Relaxed crystal structures

TiO2 (I-42d), relaxed in r2SCANh:
{"group": "I-42d", "cell": {"a": 10.61, "c": 4.998}, "sites": [["Ti", "4a", 0, 0, 0], ["Ti", "8d", 0.3528, 0.25, 0.125], ["O", "8d", 0.684, 0.25, 0.125], ["O", "16e", 0.0622, 0.1236, 0.7888]]}
